Relaxed crystal structures

Mg8Hg23TcSe32 (P-42m), relaxed in r2SCAN+rVV10:
{"group": "P-42m", "cell": {"a": 12.179, "c": 12.16}, "sites": [["Tc", "1a", 0, 0, 0], ["Hg", "1b", 0.5, 0.5, 0.5], ["Hg", "1c", 0, 0, 0.5], ["Hg", "1d", 0.5, 0.5, 0], ["Hg", "2e", 0.5, 0, 0], ["Hg", "2f", 0.5, 0, 0.5], ["Hg", "8o", 0.2502, 0.001, 0.2498], ["Hg", "8o", 0.2502, 0.5004, 0.2495], ["Mg", "4n", 0.2492, 0.2492, 0.0005], ["Mg", "4n", 0.2495, 0.2495, 0.5005], ["Se", "4n", 0.125, 0.125, 0.1183], ["Se", "4n", 0.1278, 0.1278, 0.6226], ["Se", "4n", 0.3715, 0.3715, 0.1215], ["Se", "4n", 0.3718, 0.3718, 0.6218], ["Se", "8o", 0.6285, 0.128, 0.1216], ["Se", "8o", 0.6282, 0.1286, 0.622]]}

Mg8Hg23RhSe32 (P-42m), relaxed in r2SCAN+rVV10:
{"group": "P-42m", "cell": {"a": 12.15, "c": 12.155}, "sites": [["Rh", "1a", 0, 0, 0], ["Hg", "1b", 0.5, 0.5, 0.5], ["Hg", "1c", 0, 0, 0.5], ["Hg", "1d", 0.5, 0.5, 0], ["Hg", "2e", 0.5, 0, 0], ["Hg", "2f", 0.5, 0, 0.5], ["Hg", "8o", 0.2473, 0.0024, 0.2482], ["Hg", "8o", 0.2501, 0.5005, 0.249], ["Mg", "4n", 0.2474, 0.2474, -0.0003], ["Mg", "4n", 0.2496, 0.2496, 0.5002], ["Se", "4n", 0.1202, 0.1202, 0.114], ["Se", "4n", 0.1279, 0.1279, 0.6225], ["Se", "4n", 0.3704, 0.3704, 0.1207], ["Se", "4n", 0.3718, 0.3718, 0.622], ["Se", "8o", 0.6289, 0.1274, 0.1219], ["Se", "8o", 0.6288, 0.1281, 0.6228]]}

Mg7Hg24MoNSe31 (R3m), relaxed in r2SCAN+rVV10:
{"group": "R3m", "cell": {"a": 17.178, "c": 20.902}, "sites": [["Mo", "3a", 0, 0, 0.0199], ["N", "3a", 0, 0, 0.1062], ["Mg", "9b", -0.1661, 0.1661, 0.1668], ["Mg", "9b", 0.1646, -0.1646, 0.3312], ["Mg", "3a", 0, 0, 0.4992], ["Hg", "9b", 0.0728, -0.0728, 0.1549], ["Hg", "9b", -0.0828, 0.0828, -0.1649], ["Hg", "9b", -0.0815, 0.0815, 0.331], ["Hg", "9b", -0.2502, 0.2502, 0.0009], ["Hg", "18c", 0.2513, 0.2518, 0.0001], ["Hg", "18c", 0.0834, 0.4149, 0.1649], ["Se", "9b", -0.1665, 0.1665, 0.2889], ["Se", "9b", 0.167, -0.167, 0.4553], ["Se", "3a", 0, 0, 0.6218], ["Se", "9b", -0.0757, 0.0757, -0.0335], ["Se", "9b", -0.2476, 0.2476, 0.1281], ["Se", "9b", 0.0839, -0.0839, 0.2838], ["Se", "9b", -0.0811, 0.0811, 0.4576], ["Se", "18c", 0.2478, 0.2437, 0.1265], ["Se", "18c", 0.0855, 0.4147, 0.2924]]}

NaMg8Hg22RuSe32 (Cmm2), relaxed in r2SCAN+rVV10:
{"group": "Cmm2", "cell": {"a": 17.212, "b": 17.324, "c": 12.037}, "sites": [["Na", "2a", 0, 0, 0], ["Mg", "4d", 0.2549, 0, 0.5], ["Mg", "4d", 0.2571, 0, 0.0016], ["Mg", "4e", 0, 0.248, 0.5015], ["Mg", "4e", 0, 0.2548, 0.9998], ["Hg", "2a", 0, 0, 0.5005], ["Hg", "2b", 0, 0.5, 0.0011], ["Hg", "4c", 0.25, 0.25, 0.5011], ["Hg", "4c", 0.25, 0.25, 0.9976], ["Hg", "8f", 0.1212, 0.1232, 0.7545], ["Hg", "8f", 0.1237, 0.3738, 0.7447], ["Hg", "8f", 0.1254, 0.1198, 0.2467], ["Hg", "8f", 0.1263, 0.3732, 0.2534], ["Ru", "2b", 0, 0.5, 0.4889], ["Se", "4d", 0.1312, 0, 0.6222], ["Se", "4d", 0.1348, 0, 0.1177], ["Se", "4d", 0.3757, 0, 0.1293], ["Se", "4d", 0.3892, 0, 0.6082], ["Se", "4e", 0, 0.128, 0.3767], ["Se", "4e", 0, 0.1339, 0.8821], ["Se", "4e", 0, 0.375, 0.8765], ["Se", "4e", 0, 0.3776, 0.3922], ["Se", "8f", 0.1219, 0.248, 0.6216], ["Se", "8f", 0.1219, 0.2501, 0.1248], ["Se", "8f", 0.2474, 0.3792, 0.8752], ["Se", "8f", 0.2494, 0.122, 0.3815]]}

CaMg8Hg22RuSe32 (P-42m), relaxed in r2SCAN+rVV10:
{"group": "P-42m", "cell": {"a": 12.268, "c": 11.966}, "sites": [["Ru", "1a", 0, 0, 0], ["Ca", "1b", 0.5, 0.5, 0.5], ["Hg", "1c", 0, 0, 0.5], ["Hg", "1d", 0.5, 0.5, 0], ["Hg", "2e", 0.5, 0, 0], ["Hg", "2f", 0.5, 0, 0.5], ["Hg", "8o", 0.2456, 0.0046, 0.2411], ["Hg", "8o", 0.2472, 0.499, 0.2524], ["Mg", "4n", 0.2533, 0.2533, -0.0038], ["Mg", "4n", 0.2432, 0.2432, 0.5038], ["Se", "4n", 0.1228, 0.1228, 0.1015], ["Se", "4n", 0.1238, 0.1238, 0.6293], ["Se", "4n", 0.3721, 0.3721, 0.124], ["Se", "4n", 0.3641, 0.3641, 0.624], ["Se", "8o", 0.6268, 0.1277, 0.1221], ["Se", "8o", 0.6324, 0.126, 0.6221]]}

Mg7Hg24RhSe32 (P-43m), relaxed in r2SCAN+rVV10:
{"group": "P-43m", "cell": {"a": 12.164}, "sites": [["Rh", "1a", 0, 0, 0], ["Mg", "1b", 0.5, 0.5, 0.5], ["Mg", "3c", 0, 0.5, 0.5], ["Mg", "3d", 0.5, 0, 0], ["Hg", "12i", 0.2485, 0.2485, 0.0011], ["Hg", "12i", 0.2497, 0.2497, 0.5006], ["Se", "4e", 0.1169, 0.1169, 0.1169], ["Se", "4e", 0.6218, 0.6218, 0.6218], ["Se", "12i", 0.1216, 0.1216, 0.6224], ["Se", "12i", 0.6224, 0.6224, 0.1218]]}

Mg8Hg22BeRhSe32 (P1), relaxed in r2SCAN+rVV10:
{"group": "P1", "cell": {"a": 12.062, "b": 12.102, "c": 12.086, "alpha": 90, "beta": 90.07, "gamma": 90.03}, "sites": [["Rh", "1a", 0.0075, 0.0002, 0.007], ["Be", "1a", 0.2483, -0.001, 0.2479], ["Hg", "1a", 0.4995, 0.5017, 0.4999], ["Hg", "1a", 0.0076, 0.0015, 0.4919], ["Hg", "1a", 0.4989, 0.5026, -0.0004], ["Hg", "1a", 0.4918, 0.0016, 0.0066], ["Hg", "1a", -0.0013, 0.5009, -0.0005], ["Hg", "1a", 0.4905, 0.004, 0.4914], ["Hg", "1a", -0.0016, 0.5025, 0.5], ["Hg", "1a", 0.7538, 0.9958, 0.25], ["Hg", "1a", 0.0027, 0.7523, 0.748], ["Hg", "1a", 0.9981, 0.2466, 0.7501], ["Hg", "1a", 0.7548, 0.0021, 0.7542], ["Hg", "1a", 0.2479, 0.9961, 0.754], ["Hg", "1a", 0.0078, 0.7578, 0.2481], ["Hg", "1a", 0.0109, 0.2397, 0.2436], ["Hg", "1a", 0.2502, 0.4978, 0.2516], ["Hg", "1a", 0.7499, 0.4983, 0.2505], ["Hg", "1a", 0.5036, 0.7515, 0.749], ["Hg", "1a", 0.5018, 0.2498, 0.747], ["Hg", "1a", 0.75, 0.4987, 0.7533], ["Hg", "1a", 0.2506, 0.4984, 0.7524], ["Hg", "1a", 0.4937, 0.7569, 0.2458], ["Hg", "1a", 0.4941, 0.2432, 0.2482], ["Mg", "1a", 0.2463, 0.2426, 0.0046], ["Mg", "1a", 0.7511, 0.7541, 0.0008], ["Mg", "1a", 0.249, 0.7577, 0.0053], ["Mg", "1a", 0.7543, 0.2467, 0.0012], ["Mg", "1a", 0.2506, 0.2445, 0.4936], ["Mg", "1a", 0.7521, 0.7525, 0.4991], ["Mg", "1a", 0.2489, 0.7569, 0.4937], ["Mg", "1a", 0.7486, 0.2491, 0.4986], ["Se", "1a", 0.1403, 0.1033, 0.1311], ["Se", "1a", 0.8812, 0.8799, 0.1148], ["Se", "1a", 0.1198, 0.8784, 0.8863], ["Se", "1a", 0.8851, 0.1193, 0.8898], ["Se", "1a", 0.1305, 0.1277, 0.6223], ["Se", "1a", 0.8761, 0.8765, 0.6184], ["Se", "1a", 0.1457, 0.8895, 0.3604], ["Se", "1a", 0.873, 0.1296, 0.376], ["Se", "1a", 0.3701, 0.3709, 0.1197], ["Se", "1a", 0.6273, 0.6322, 0.1233], ["Se", "1a", 0.3699, 0.6342, 0.8796], ["Se", "1a", 0.6288, 0.3695, 0.8808], ["Se", "1a", 0.3703, 0.3698, 0.6185], ["Se", "1a", 0.6309, 0.6284, 0.6212], ["Se", "1a", 0.3713, 0.63, 0.3772], ["Se", "1a", 0.6236, 0.3689, 0.3759], ["Se", "1a", 0.6299, 0.1263, 0.1227], ["Se", "1a", 0.354, 0.8894, 0.1379], ["Se", "1a", 0.128, 0.369, 0.8805], ["Se", "1a", 0.8721, 0.6313, 0.8778], ["Se", "1a", 0.371, 0.1297, 0.877], ["Se", "1a", 0.6252, 0.8765, 0.882], ["Se", "1a", 0.876, 0.3689, 0.1244], ["Se", "1a", 0.1301, 0.6276, 0.1213], ["Se", "1a", 0.6269, 0.1238, 0.6191], ["Se", "1a", 0.3711, 0.8727, 0.6219], ["Se", "1a", 0.1263, 0.3707, 0.3782], ["Se", "1a", 0.8751, 0.6335, 0.3736], ["Se", "1a", 0.352, 0.1127, 0.3577], ["Se", "1a", 0.6268, 0.8729, 0.3776], ["Se", "1a", 0.8711, 0.3711, 0.6219], ["Se", "1a", 0.1314, 0.6309, 0.6195]]}
